Relaxed structures from a DFT study of interstitial H near the interface of pseudomorphic Al0.25Ga0.75N on GaN(0001)

They can include metastable forms and reference structures, such as a clean host or a free molecule. Learned potentials proposed many of the starting structures, and made any amorphous part.

A periodic cell (Al20Ga140HN160, net moment 1 μB), relaxed in r2SCAN:
321
Lattice="12.7344 0 0 0 11.0283 0 0 0 25.7721" pbc="T T T"
N 0.001 1.84 0.712
N 3.184 1.838 0.666
N 6.368 1.84 0.711
N 9.552 1.838 0.666
N 1.591 4.594 0.712
N 4.778 4.594 0.711
N 7.958 4.594 0.711
N 11.145 4.594 0.711
N 0.001 7.352 0.666
N 3.184 7.354 0.711
N 6.368 7.352 0.667
N 9.552 7.354 0.712
N 1.594 10.108 0.711
N 4.774 10.108 0.712
N 7.961 10.108 0.711
N 11.142 10.108 0.712
Ga 1.597 0.922 1.337
Ga 4.771 0.922 1.336
Ga 7.965 0.922 1.336
Ga 11.138 0.922 1.336
Ga 0.001 3.676 1.348
Ga 3.184 3.67 1.337
Ga 6.368 3.676 1.348
Ga 9.552 3.67 1.336
Ga 1.587 6.436 1.337
Ga 4.781 6.436 1.337
Ga 7.955 6.436 1.337
Ga 11.149 6.436 1.336
Ga 0.001 9.184 1.336
Ga 3.184 9.19 1.348
Ga 6.368 9.184 1.337
Ga 9.552 9.19 1.348
N 1.594 0.92 3.292
N 4.774 0.92 3.292
N 7.962 0.92 3.291
N 11.141 0.92 3.292
N 0.001 3.676 3.299
N 3.184 3.674 3.292
N 6.368 3.676 3.299
N 9.552 3.674 3.292
N 1.591 6.434 3.292
N 4.778 6.434 3.292
N 7.958 6.434 3.292
N 11.145 6.434 3.292
N 0.001 9.188 3.292
N 3.184 9.19 3.299
N 6.368 9.188 3.292
N 9.552 9.19 3.299
Ga 0.001 1.837 3.929
Ga 3.184 1.838 3.932
Ga 6.368 1.837 3.929
Ga 9.552 1.838 3.932
Ga 1.593 4.596 3.929
Ga 4.775 4.596 3.929
Ga 7.961 4.595 3.929
Ga 11.143 4.596 3.929
Ga 0.001 7.352 3.933
Ga 3.184 7.351 3.929
Ga 6.368 7.352 3.932
Ga 9.552 7.351 3.929
Ga 1.592 10.11 3.929
Ga 4.777 10.11 3.929
Ga 7.959 10.11 3.929
Ga 11.144 10.11 3.929
N 0.001 1.838 5.884
N 3.184 1.838 5.886
N 6.368 1.838 5.884
N 9.552 1.838 5.886
N 1.593 4.595 5.884
N 4.776 4.595 5.884
N 7.96 4.595 5.884
N 11.143 4.595 5.884
N 0.001 7.352 5.886
N 3.184 7.352 5.884
N 6.368 7.352 5.886
N 9.552 7.352 5.884
N 1.592 10.109 5.884
N 4.776 10.109 5.884
N 7.96 10.109 5.883
N 11.144 10.109 5.884
Ga 1.592 0.918 6.521
Ga 4.776 0.919 6.521
Ga 7.959 0.919 6.52
Ga 11.144 0.919 6.521
Ga 0.001 3.676 6.521
Ga 3.184 3.676 6.521
Ga 6.368 3.676 6.52
Ga 9.552 3.676 6.521
Ga 1.593 6.433 6.521
Ga 4.776 6.433 6.521
Ga 7.96 6.433 6.521
Ga 11.143 6.433 6.521
Ga 0.001 9.19 6.521
Ga 3.184 9.19 6.521
Ga 6.368 9.191 6.52
Ga 9.552 9.19 6.52
N 1.592 0.918 8.475
N 4.776 0.918 8.475
N 7.96 0.919 8.474
N 11.144 0.919 8.475
N 0.001 3.676 8.477
N 3.184 3.676 8.475
N 6.368 3.676 8.477
N 9.552 3.676 8.474
N 1.593 6.433 8.476
N 4.776 6.433 8.475
N 7.96 6.434 8.475
N 11.143 6.433 8.475
N 0.001 9.19 8.475
N 3.184 9.19 8.477
N 6.368 9.191 8.474
N 9.552 9.19 8.476
Ga 0.001 1.837 9.112
Ga 3.184 1.838 9.11
Ga 6.368 1.837 9.111
Ga 9.552 1.838 9.109
Ga 1.594 4.596 9.113
Ga 4.775 4.596 9.112
Ga 7.961 4.596 9.111
Ga 11.143 4.596 9.112
Ga 0.001 7.352 9.111
Ga 3.184 7.351 9.113
Ga 6.367 7.352 9.11
Ga 9.552 7.351 9.112
Ga 1.592 10.11 9.113
Ga 4.777 10.109 9.112
Ga 7.959 10.109 9.111
Ga 11.145 10.109 9.112
N 0.002 1.836 11.067
N 3.183 1.839 11.062
N 6.367 1.835 11.066
N 9.553 1.838 11.061
N 1.595 4.596 11.069
N 4.773 4.597 11.067
N 7.963 4.598 11.066
N 11.142 4.597 11.067
N 3.185 7.349 11.069
N 0.001 7.352 11.064
N 6.367 7.353 11.062
N 9.553 7.351 11.067
N 1.591 10.11 11.068
N 4.778 10.109 11.066
N 7.958 10.11 11.066
N 11.146 10.109 11.067
Ga 1.594 0.92 11.707
Ga 4.772 0.918 11.703
Ga 7.962 0.919 11.703
Ga 11.144 0.919 11.703
Ga 0.001 3.676 11.697
Ga 3.185 3.674 11.708
Ga 6.367 3.676 11.692
Ga 9.553 3.675 11.703
Ga 1.591 6.433 11.708
Ga 4.778 6.434 11.708
Ga 7.958 6.437 11.703
Ga 11.145 6.434 11.708
Ga 0.001 9.188 11.708
Ga 3.184 9.189 11.697
Ga 6.368 9.189 11.707
Ga 9.552 9.191 11.696
N 0.001 3.676 13.644
N 6.368 3.676 13.637
N 3.184 9.188 13.644
N 9.552 9.192 13.643
N 1.623 0.936 13.666
N 4.74 0.934 13.66
N 7.991 0.937 13.661
N 11.117 0.935 13.66
N 3.186 3.64 13.668
N 9.552 3.641 13.661
N 1.562 6.45 13.668
N 4.808 6.45 13.668
N 7.929 6.458 13.66
N 11.174 6.451 13.668
N 0.001 9.153 13.667
N 6.367 9.156 13.667
Ga 0.001 1.838 14.283
Al 3.183 1.837 14.27
Ga 6.364 1.835 14.268
Al 9.556 1.836 14.259
Ga 1.593 4.594 14.285
Ga 4.78 4.593 14.287
Ga 7.96 4.601 14.268
Ga 11.143 4.594 14.284
Al 0.001 7.351 14.272
Ga 3.185 7.351 14.285
Al 6.368 7.354 14.271
Ga 9.552 7.354 14.283
Ga 1.593 10.108 14.284
Ga 4.774 10.108 14.283
Ga 7.96 10.111 14.284
Ga 11.144 10.109 14.283
N 9.571 1.827 16.146
N 3.18 1.838 16.165
N 0.004 1.874 16.24
N 6.343 1.859 16.216
N 1.563 4.576 16.241
N 4.815 4.573 16.244
N 7.93 4.607 16.216
N 11.173 4.577 16.242
N 0.002 7.35 16.166
N 3.185 7.384 16.241
N 6.366 7.358 16.165
N 9.555 7.394 16.24
N 1.623 10.09 16.241
N 4.741 10.087 16.24
N 7.991 10.095 16.242
N 11.115 10.089 16.24
Ga 1.598 0.922 16.845
Ga 4.76 0.917 16.843
Ga 7.965 0.932 16.841
Ga 11.143 0.92 16.843
Al 0.001 3.676 16.841
Ga 3.188 3.668 16.845
Al 6.386 3.666 16.841
Ga 9.544 3.666 16.841
Ga 1.587 6.435 16.846
Ga 4.785 6.433 16.845
Ga 7.954 6.449 16.843
Ga 11.149 6.436 16.845
Ga 0.001 9.181 16.845
Al 3.183 9.187 16.841
Ga 6.367 9.187 16.846
Al 9.553 9.194 16.842
H 7.932 2.773 17.674
N 0.004 3.676 18.734
N 3.183 9.191 18.733
N 9.553 9.187 18.734
N 1.625 0.939 18.803
N 4.741 0.937 18.802
N 7.992 0.918 18.822
N 11.11 0.938 18.802
N 3.182 3.638 18.803
N 9.568 3.649 18.822
N 6.353 3.685 18.753
N 1.559 6.452 18.804
N 4.806 6.454 18.803
N 7.927 6.454 18.802
N 11.18 6.456 18.803
N 6.365 9.149 18.803
N 0.001 9.153 18.803
Ga 0.001 1.845 19.408
Al 3.183 1.838 19.407
Ga 6.362 1.839 19.419
Al 9.555 1.836 19.415
Ga 1.587 4.592 19.409
Ga 4.766 4.6 19.417
Ga 7.955 4.599 19.419
Ga 11.163 4.6 19.416
Al 0.003 7.355 19.407
Ga 3.183 7.361 19.408
Al 6.366 7.351 19.408
Ga 9.554 7.357 19.409
Ga 1.598 10.107 19.408
Ga 4.769 10.105 19.409
Ga 7.965 10.09 19.416
Ga 11.138 10.106 19.408
N 3.184 1.838 21.297
N 9.552 1.838 21.302
N 0.002 7.353 21.297
N 6.367 7.351 21.297
N 0.001 1.877 21.367
N 6.367 1.875 21.373
N 1.56 4.576 21.367
N 4.806 4.578 21.372
N 7.927 4.577 21.373
N 11.18 4.579 21.372
N 3.184 7.391 21.367
N 9.552 7.39 21.367
N 1.625 10.091 21.366
N 4.743 10.09 21.367
N 7.992 10.086 21.373
N 11.11 10.09 21.367
Ga 1.599 0.923 21.971
Ga 4.767 0.922 21.974
Ga 7.966 0.92 21.973
Ga 11.138 0.922 21.973
Al 0.002 3.676 21.975
Ga 3.182 3.668 21.974
Al 6.366 3.677 21.974
Ga 9.554 3.67 21.973
Ga 1.586 6.437 21.971
Ga 4.781 6.439 21.974
Ga 7.953 6.439 21.974
Ga 11.151 6.439 21.974
Ga 0.001 9.183 21.971
Al 3.183 9.191 21.972
Ga 6.366 9.181 21.974
Al 9.553 9.189 21.974
N 1.627 0.939 23.928
N 4.74 0.939 23.929
N 7.995 0.939 23.929
N 11.109 0.939 23.929
N 3.184 3.635 23.93
N 9.552 3.636 23.929
N 0.001 3.676 23.866
N 6.367 3.676 23.866
N 1.558 6.453 23.928
N 4.811 6.454 23.93
N 7.925 6.454 23.93
N 11.178 6.454 23.93
N 6.367 9.15 23.929
N 0.001 9.15 23.928
N 3.184 9.19 23.864
N 9.552 9.19 23.866
Ga 0.001 1.842 24.532
Al 3.184 1.838 24.541
Ga 6.368 1.842 24.531
Al 9.552 1.838 24.54
Ga 1.589 4.593 24.532
Ga 4.779 4.593 24.532
Ga 7.956 4.593 24.531
Ga 11.148 4.593 24.531
Al 0.001 7.353 24.54
Ga 3.184 7.357 24.532
Al 6.368 7.352 24.541
Ga 9.552 7.357 24.533
Ga 1.596 10.107 24.531
Ga 4.772 10.107 24.532
Ga 7.963 10.107 24.531
Ga 11.14 10.107 24.532

A periodic cell (Al20Ga140HN160, charge +1), relaxed in r2SCAN:
321
Lattice="12.7344 0 0 0 11.0283 0 0 0 25.7721" pbc="T T T"
N 0.004 1.838 0.709
N 3.187 1.837 0.667
N 6.371 1.838 0.713
N 9.555 1.836 0.668
N 1.596 4.592 0.708
N 4.782 4.592 0.711
N 7.962 4.592 0.712
N 11.15 4.592 0.711
N 0.005 7.35 0.663
N 3.189 7.351 0.709
N 6.371 7.35 0.667
N 9.556 7.353 0.713
N 1.598 10.106 0.709
N 4.778 10.105 0.713
N 7.965 10.106 0.713
N 11.146 10.106 0.71
Ga 1.6 0.919 1.34
Ga 4.773 0.92 1.341
Ga 7.969 0.92 1.342
Ga 11.142 0.92 1.34
Ga 3.187 3.668 1.342
Ga 9.556 3.668 1.341
Ga 1.591 6.434 1.339
Ga 4.784 6.434 1.342
Ga 7.959 6.435 1.341
Ga 11.154 6.435 1.341
Ga 0.004 9.182 1.339
Ga 6.371 9.182 1.343
Ga 0.005 3.674 1.351
Ga 6.372 3.674 1.354
Ga 3.187 9.187 1.352
Ga 9.556 9.189 1.353
N 1.597 0.918 3.292
N 4.777 0.918 3.293
N 7.964 0.919 3.293
N 11.144 0.918 3.292
N 0.004 3.675 3.299
N 3.187 3.673 3.292
N 6.371 3.675 3.301
N 9.554 3.673 3.293
N 1.594 6.432 3.291
N 4.78 6.432 3.293
N 7.961 6.433 3.293
N 11.148 6.433 3.292
N 0.003 9.186 3.291
N 3.187 9.188 3.299
N 6.37 9.187 3.294
N 9.554 9.189 3.3
Ga 0.004 1.836 3.931
Ga 3.187 1.836 3.935
Ga 6.37 1.835 3.932
Ga 9.555 1.837 3.935
Ga 1.596 4.594 3.931
Ga 4.778 4.594 3.932
Ga 7.964 4.594 3.932
Ga 11.146 4.594 3.931
Ga 3.187 7.349 3.931
Ga 9.555 7.35 3.931
Ga 0.004 7.351 3.934
Ga 6.371 7.35 3.936
Ga 1.594 10.108 3.931
Ga 4.779 10.108 3.932
Ga 7.962 10.108 3.932
Ga 11.147 10.108 3.931
N 0.003 1.837 5.884
N 3.186 1.837 5.887
N 6.37 1.837 5.886
N 9.553 1.837 5.887
N 1.595 4.594 5.885
N 4.778 4.594 5.886
N 7.962 4.594 5.886
N 11.145 4.594 5.885
N 0.003 7.351 5.886
N 3.186 7.351 5.885
N 6.37 7.351 5.887
N 9.553 7.351 5.885
N 1.594 10.108 5.884
N 4.778 10.108 5.885
N 7.961 10.109 5.885
N 11.146 10.108 5.885
Ga 1.593 0.918 6.52
Ga 4.778 0.918 6.521
Ga 7.961 0.918 6.521
Ga 11.146 0.918 6.52
Ga 0.002 3.675 6.52
Ga 3.186 3.676 6.521
Ga 6.37 3.675 6.521
Ga 9.553 3.676 6.521
Ga 1.594 6.432 6.52
Ga 4.777 6.432 6.521
Ga 7.962 6.432 6.521
Ga 11.145 6.432 6.52
Ga 0.002 9.19 6.52
Ga 3.185 9.189 6.52
Ga 6.37 9.19 6.52
Ga 9.554 9.189 6.52
N 1.592 0.918 8.475
N 4.777 0.918 8.476
N 7.96 0.919 8.476
N 11.144 0.918 8.475
N 0.001 3.675 8.477
N 3.185 3.676 8.476
N 6.369 3.676 8.479
N 9.552 3.676 8.476
N 1.593 6.433 8.475
N 4.776 6.433 8.476
N 7.961 6.433 8.476
N 11.144 6.433 8.475
N 0.001 9.19 8.475
N 3.185 9.19 8.477
N 6.369 9.19 8.475
N 9.553 9.19 8.477
Ga 0.001 1.836 9.109
Ga 3.184 1.837 9.105
Ga 6.369 1.836 9.109
Ga 9.553 1.838 9.106
Ga 1.593 4.596 9.108
Ga 4.775 4.595 9.109
Ga 7.962 4.595 9.11
Ga 11.143 4.596 9.109
Ga 0.001 7.352 9.107
Ga 3.184 7.351 9.108
Ga 6.369 7.352 9.105
Ga 9.553 7.351 9.108
Ga 1.592 10.11 9.109
Ga 4.778 10.109 9.108
Ga 7.96 10.109 9.108
Ga 11.145 10.11 9.109
N 0 1.836 11.068
N 3.183 1.837 11.061
N 6.367 1.835 11.07
N 9.552 1.838 11.062
N 1.593 4.597 11.066
N 4.773 4.597 11.069
N 7.962 4.597 11.07
N 11.141 4.597 11.067
N 0.001 7.353 11.062
N 3.183 7.35 11.066
N 6.368 7.354 11.061
N 9.553 7.351 11.067
N 1.589 10.111 11.067
N 4.778 10.11 11.066
N 7.958 10.11 11.067
N 11.146 10.111 11.068
Ga 1.592 0.919 11.7
Ga 4.772 0.918 11.696
Ga 7.963 0.919 11.698
Ga 11.141 0.92 11.701
Ga 0 3.676 11.689
Ga 3.18 3.673 11.695
Ga 6.367 3.676 11.688
Ga 9.553 3.674 11.698
Ga 1.59 6.434 11.699
Ga 4.777 6.438 11.695
Ga 7.959 6.437 11.696
Ga 11.145 6.435 11.7
Ga 0 9.189 11.701
Ga 3.183 9.191 11.688
Ga 6.368 9.19 11.699
Ga 9.552 9.191 11.689
N 6.365 3.678 13.647
N 12.733 3.676 13.641
N 3.182 9.191 13.64
N 9.552 9.192 13.641
N 1.62 0.937 13.664
N 4.74 0.934 13.661
N 7.991 0.936 13.664
N 11.11 0.938 13.666
N 3.178 3.639 13.661
N 9.553 3.641 13.664
N 1.56 6.451 13.664
N 4.806 6.457 13.66
N 7.929 6.456 13.661
N 11.174 6.452 13.665
N -0.001 9.155 13.665
N 6.367 9.156 13.664
Ga 4.763 4.603 14.248
Al 3.18 1.836 14.258
Ga 6.365 1.829 14.256
Al 9.55 1.839 14.263
Ga 12.733 1.838 14.274
Ga 1.587 4.596 14.271
Ga 7.966 4.602 14.256
Ga 11.144 4.597 14.273
Al 0 7.354 14.263
Ga 3.18 7.355 14.271
Al 6.368 7.355 14.258
Ga 9.554 7.356 14.273
Ga 1.59 10.11 14.274
Ga 4.773 10.107 14.271
Ga 7.96 10.108 14.272
Ga 11.144 10.111 14.275
N 3.181 1.836 16.159
N 9.545 1.842 16.166
N 6.36 1.873 16.224
N 12.732 1.874 16.236
N 1.558 4.576 16.235
N 4.783 4.59 16.22
N 7.926 4.585 16.224
N 11.173 4.58 16.237
N 0.002 7.353 16.161
N 3.183 7.388 16.235
N 6.369 7.354 16.16
N 9.553 7.391 16.236
N 1.622 10.091 16.236
N 4.743 10.09 16.235
N 7.989 10.092 16.236
N 11.112 10.095 16.236
Al 6.338 3.694 16.708
Ga 1.592 0.919 16.835
Ga 4.763 0.918 16.825
Ga 7.96 0.917 16.827
Ga 11.135 0.924 16.837
Al -0.001 3.674 16.83
Ga 3.173 3.665 16.82
Ga 9.555 3.677 16.827
Ga 1.585 6.436 16.833
Ga 4.78 6.447 16.821
Ga 7.957 6.445 16.826
Ga 11.152 6.44 16.836
Ga 0 9.184 16.837
Al 3.18 9.189 16.829
Ga 6.366 9.186 16.834
Al 9.554 9.194 16.83
H 7.354 3.106 18.419
N 6.486 3.609 18.663
N 0.009 3.671 18.725
N 3.182 9.175 18.724
N 9.557 9.202 18.724
N 1.622 0.934 18.795
N 4.718 0.912 18.792
N 7.976 0.948 18.802
N 11.104 0.944 18.798
N 3.211 3.626 18.788
N 9.54 3.648 18.802
N 1.567 6.444 18.795
N 4.832 6.433 18.789
N 7.94 6.486 18.793
N 11.181 6.452 18.797
N 0.001 9.15 18.796
N 6.367 9.154 18.796
Ga -0.001 1.84 19.405
Al 3.173 1.823 19.407
Al 9.554 1.838 19.415
Ga 1.585 4.589 19.403
Ga 4.716 4.628 19.431
Ga 11.167 4.594 19.404
Al 0.008 7.352 19.402
Ga 3.181 7.354 19.403
Al 6.377 7.364 19.407
Ga 9.577 7.384 19.407
Ga 1.596 10.101 19.404
Ga 4.757 10.078 19.408
Ga 7.973 10.098 19.405
Ga 11.145 10.112 19.405
Ga 6.312 1.708 19.479
Ga 8.048 4.708 19.479
N 3.188 1.831 21.291
N 9.552 1.838 21.298
N 4.83 4.564 21.346
N 0.009 7.348 21.289
N 6.376 7.351 21.292
N 0.004 1.873 21.36
N 6.364 1.864 21.386
N 1.572 4.569 21.356
N 7.937 4.585 21.386
N 11.183 4.574 21.359
N 3.195 7.38 21.357
N 9.559 7.392 21.362
N 1.631 10.085 21.359
N 4.745 10.085 21.362
N 7.997 10.089 21.36
N 11.115 10.09 21.36
Ga 1.597 0.915 21.973
Ga 4.754 0.908 21.996
Ga 7.98 0.913 21.988
Ga 11.143 0.919 21.975
Al 0.008 3.672 21.971
Ga 3.185 3.655 21.977
Al 6.38 3.669 21.982
Ga 9.57 3.663 21.987
Ga 1.591 6.432 21.971
Ga 4.794 6.441 21.977
Ga 11.159 6.436 21.973
Ga 7.962 6.457 21.996
Ga 0.005 9.179 21.971
Al 3.186 9.183 21.973
Ga 6.372 9.184 21.977
Al 9.559 9.192 21.975
N 1.631 0.936 23.924
N 4.743 0.934 23.936
N 7.999 0.936 23.931
N 11.112 0.938 23.925
N 3.193 3.633 23.922
N 9.557 3.634 23.931
N 0.007 3.674 23.86
N 6.374 3.673 23.862
N 1.563 6.449 23.921
N 4.818 6.447 23.922
N 7.93 6.454 23.936
N 11.183 6.451 23.924
N 0.005 9.147 23.923
N 6.372 9.147 23.926
N 3.188 9.185 23.861
N 9.555 9.189 23.862
Ga 0.005 1.84 24.534
Al 3.185 1.835 24.547
Ga 6.372 1.839 24.541
Al 9.558 1.835 24.548
Ga 1.593 4.591 24.534
Ga 4.786 4.589 24.54
Ga 7.962 4.591 24.54
Ga 11.156 4.592 24.537
Al 0.006 7.35 24.541
Ga 3.188 7.352 24.534
Al 6.372 7.351 24.548
Ga 9.561 7.358 24.54
Ga 1.6 10.103 24.534
Ga 4.774 10.099 24.541
Ga 7.968 10.102 24.54
Ga 11.145 10.105 24.535

A periodic cell (Al20Ga140HN160, charge +1), relaxed in r2SCAN:
321
Lattice="12.7344 0 0 0 11.0283 0 0 0 25.7721" pbc="T T T"
N 3.18 1.837 0.668
N 6.364 1.839 0.717
N 9.548 1.837 0.67
N 12.732 1.84 0.715
N 1.585 4.593 0.711
N 4.772 4.594 0.715
N 7.954 4.593 0.716
N 11.14 4.593 0.715
N 12.73 7.35 0.667
N 3.179 7.353 0.712
N 6.362 7.352 0.672
N 9.549 7.353 0.717
N 1.59 10.107 0.713
N 4.77 10.107 0.714
N 7.957 10.107 0.717
N 11.138 10.107 0.716
Ga 1.594 0.92 1.343
Ga 4.766 0.921 1.344
Ga 7.961 0.921 1.346
Ga 11.135 0.921 1.344
Ga 3.179 3.669 1.343
Ga 9.547 3.669 1.347
Ga 1.583 6.435 1.342
Ga 4.775 6.436 1.345
Ga 7.95 6.436 1.345
Ga 11.145 6.435 1.346
Ga 6.363 9.184 1.345
Ga 12.732 9.182 1.343
Ga 6.362 3.675 1.357
Ga 12.731 3.675 1.356
Ga 3.18 9.189 1.354
Ga 9.548 9.19 1.358
N 1.591 0.919 3.295
N 4.771 0.92 3.296
N 7.959 0.92 3.297
N 11.139 0.92 3.296
N 3.181 3.674 3.295
N 6.365 3.676 3.304
N 9.548 3.674 3.297
N 12.732 3.676 3.303
N 1.587 6.434 3.294
N 4.774 6.434 3.296
N 7.955 6.434 3.297
N 11.142 6.433 3.297
N 3.181 9.19 3.302
N 6.365 9.188 3.297
N 9.548 9.19 3.305
N 12.732 9.187 3.295
Ga 3.181 1.838 3.938
Ga 6.365 1.837 3.935
Ga 9.549 1.838 3.939
Ga 12.733 1.837 3.935
Ga 1.591 4.595 3.935
Ga 4.772 4.595 3.935
Ga 7.957 4.595 3.936
Ga 11.14 4.595 3.936
Ga 3.181 7.351 3.934
Ga 6.365 7.352 3.938
Ga 9.549 7.351 3.936
Ga 12.733 7.352 3.938
Ga 1.589 10.109 3.934
Ga 4.774 10.109 3.935
Ga 7.956 10.11 3.936
Ga 11.142 10.109 3.935
N -0.001 1.838 5.888
N 3.183 1.838 5.89
N 6.366 1.838 5.889
N 9.55 1.838 5.891
N 1.591 4.596 5.888
N 4.774 4.596 5.888
N 7.959 4.595 5.889
N 11.141 4.595 5.889
N -0.001 7.352 5.89
N 3.183 7.352 5.888
N 6.366 7.352 5.891
N 9.55 7.352 5.889
N 1.591 10.11 5.888
N 4.775 10.11 5.888
N 7.958 10.11 5.889
N 11.142 10.11 5.888
Ga 1.591 0.919 6.523
Ga 4.775 0.919 6.524
Ga 7.958 0.919 6.525
Ga 11.142 0.919 6.524
Ga -0.001 3.676 6.524
Ga 3.183 3.677 6.524
Ga 6.366 3.676 6.524
Ga 9.55 3.677 6.525
Ga 1.592 6.433 6.524
Ga 4.774 6.433 6.524
Ga 7.958 6.433 6.525
Ga 11.142 6.433 6.524
Ga 0 9.191 6.523
Ga 3.183 9.191 6.524
Ga 6.366 9.191 6.524
Ga 9.55 9.191 6.524
N 1.593 0.92 8.478
N 4.776 0.92 8.479
N 7.959 0.92 8.48
N 11.143 0.92 8.48
N 0.001 3.677 8.482
N 3.184 3.677 8.479
N 6.367 3.677 8.482
N 9.551 3.677 8.481
N 1.593 6.434 8.479
N 4.775 6.434 8.479
N 7.959 6.434 8.48
N 11.143 6.434 8.48
N 0.001 9.192 8.478
N 3.184 9.191 8.481
N 6.367 9.191 8.479
N 9.551 9.191 8.481
Ga 0.002 1.837 9.111
Ga 3.185 1.839 9.111
Ga 6.367 1.838 9.112
Ga 9.551 1.839 9.111
Ga 1.595 4.597 9.111
Ga 4.774 4.597 9.113
Ga 7.96 4.597 9.113
Ga 11.142 4.597 9.113
Ga 0.002 7.354 9.109
Ga 3.184 7.352 9.113
Ga 6.367 7.354 9.11
Ga 9.551 7.352 9.111
Ga 1.592 10.111 9.112
Ga 4.777 10.111 9.113
Ga 7.958 10.111 9.112
Ga 11.145 10.11 9.111
N 0.003 1.836 11.069
N 3.186 1.84 11.066
N 6.368 1.837 11.071
N 9.553 1.839 11.069
N 1.598 4.598 11.07
N 4.775 4.598 11.072
N 7.963 4.598 11.074
N 11.143 4.598 11.074
N 0.003 7.354 11.065
N 3.185 7.351 11.071
N 6.368 7.354 11.066
N 9.552 7.352 11.07
N 1.592 10.112 11.071
N 4.779 10.113 11.072
N 7.958 10.112 11.071
N 11.147 10.111 11.07
Ga 1.597 0.921 11.704
Ga 4.775 0.921 11.705
Ga 7.96 0.92 11.702
Ga 11.146 0.919 11.7
Ga 0.006 3.676 11.687
Ga 3.186 3.676 11.704
Ga 6.367 3.677 11.691
Ga 9.553 3.676 11.702
Ga 1.593 6.436 11.704
Ga 4.778 6.436 11.704
Ga 7.958 6.438 11.7
Ga 11.147 6.44 11.698
Ga 0.003 9.191 11.703
Ga 3.185 9.192 11.694
Ga 6.367 9.19 11.704
Ga 9.552 9.193 11.691
N 0.009 3.675 13.64
N 6.367 3.677 13.645
N 3.186 9.192 13.645
N 9.553 9.194 13.644
N 1.627 0.939 13.668
N 4.748 0.94 13.67
N 7.99 0.937 13.667
N 11.118 0.935 13.664
N 3.188 3.642 13.669
N 9.556 3.643 13.676
N 1.564 6.452 13.668
N 4.808 6.453 13.669
N 7.929 6.457 13.666
N 11.177 6.46 13.664
N 0.004 9.157 13.667
N 6.368 9.157 13.669
Al 9.556 1.829 14.25
Ga 11.16 4.606 14.247
Ga 0.005 1.837 14.274
Al 3.188 1.84 14.267
Ga 6.37 1.84 14.279
Ga 1.599 4.597 14.276
Ga 4.776 4.599 14.278
Ga 7.953 4.603 14.261
Al 0.006 7.357 14.263
Ga 3.186 7.356 14.279
Al 6.366 7.357 14.266
Ga 9.552 7.357 14.273
Ga 1.596 10.111 14.278
Ga 4.776 10.112 14.279
Ga 7.96 10.109 14.276
Ga 11.146 10.109 14.276
N 3.188 1.84 16.165
N 9.561 1.834 16.154
N 0.004 1.874 16.238
N 6.375 1.88 16.246
N 1.566 4.578 16.24
N 4.81 4.582 16.242
N 7.937 4.583 16.235
N 11.201 4.595 16.222
N 0.004 7.356 16.163
N 3.185 7.39 16.24
N 6.368 7.355 16.166
N 9.552 7.391 16.238
N 1.625 10.094 16.239
N 4.746 10.096 16.241
N 7.992 10.093 16.24
N 11.114 10.091 16.239
Ga 9.592 3.687 16.692
Ga 1.604 0.922 16.839
Ga 4.773 0.925 16.842
Ga 7.968 0.917 16.834
Ga 11.147 0.917 16.836
Al 0.012 3.672 16.824
Ga 3.187 3.669 16.837
Al 6.365 3.684 16.83
Ga 1.59 6.438 16.838
Ga 4.78 6.441 16.841
Ga 7.953 6.446 16.832
Ga 11.152 6.453 16.824
Ga 0.006 9.187 16.837
Al 3.185 9.193 16.837
Ga 6.365 9.188 16.838
Al 9.553 9.194 16.835
H 8.549 3.136 18.438
N 6.38 3.687 18.737
N 12.707 3.666 18.724
N 3.182 9.19 18.731
N 9.551 9.194 18.731
N 1.628 0.937 18.799
N 4.746 0.946 18.802
N 8.002 0.943 18.805
N 11.131 0.915 18.8
N 3.175 3.635 18.798
N 9.44 3.556 18.752
N 1.552 6.445 18.798
N 11.157 6.445 18.792
N 4.805 6.453 18.802
N 7.916 6.489 18.798
N 0.003 9.142 18.797
N 6.36 9.165 18.798
Ga 0.011 1.829 19.415
Al 3.184 1.836 19.408
Ga 6.362 1.841 19.423
Ga 1.588 4.591 19.407
Ga 4.762 4.595 19.409
Ga 11.216 4.638 19.428
Al 0.004 7.352 19.405
Ga 3.177 7.36 19.408
Al 6.345 7.378 19.41
Ga 9.544 7.377 19.416
Ga 1.599 10.103 19.409
Ga 4.762 10.113 19.41
Ga 7.957 10.099 19.411
Ga 11.149 10.084 19.413
Al 9.592 1.728 19.463
Ga 7.852 4.712 19.491
N 3.181 1.837 21.295
N 9.555 1.825 21.317
N 11.153 4.563 21.345
N 12.724 7.343 21.29
N 6.361 7.354 21.296
N 6.367 1.877 21.372
N 12.732 1.87 21.365
N 1.546 4.571 21.359
N 4.802 4.574 21.363
N 7.915 4.587 21.396
N 3.176 7.387 21.363
N 9.544 7.39 21.367
N 1.619 10.086 21.364
N 4.737 10.091 21.365
N 7.988 10.089 21.365
N 11.108 10.084 21.367
Ga 1.6 0.917 21.977
Ga 4.762 0.92 21.98
Ga 7.955 0.914 21.99
Ga 11.147 0.909 21.995
Ga 3.175 3.665 21.976
Al 6.349 3.671 21.992
Ga 9.538 3.657 21.986
Al 12.731 3.665 21.976
Ga 1.58 6.433 21.974
Ga 4.774 6.437 21.977
Ga 11.139 6.441 21.981
Ga 7.943 6.46 22.003
Ga -0.001 9.176 21.977
Al 3.179 9.188 21.975
Ga 6.359 9.185 21.98
Al 9.547 9.193 21.981
N 1.623 0.937 23.928
N 4.737 0.938 23.929
N 7.989 0.937 23.934
N 11.106 0.935 23.937
N 3.177 3.635 23.926
N 9.544 3.634 23.928
N 6.36 3.675 23.873
N 12.724 3.675 23.86
N 11.171 6.448 23.925
N 1.552 6.45 23.925
N 4.806 6.452 23.928
N 7.919 6.456 23.941
N 6.363 9.15 23.93
N 12.73 9.146 23.928
N 3.179 9.188 23.864
N 9.547 9.189 23.868
Ga -0.001 1.841 24.541
Al 3.179 1.837 24.546
Ga 6.361 1.84 24.544
Ga 1.582 4.591 24.536
Ga 4.771 4.593 24.541
Ga 7.948 4.592 24.544
Ga 11.141 4.59 24.543
Al 12.731 7.349 24.545
Ga 3.178 7.356 24.537
Ga 9.548 7.358 24.545
Ga 1.592 10.104 24.538
Ga 4.766 10.106 24.539
Ga 7.958 10.104 24.543
Ga 11.136 10.101 24.543
Al 9.547 1.834 24.551
Al 6.359 7.354 24.552
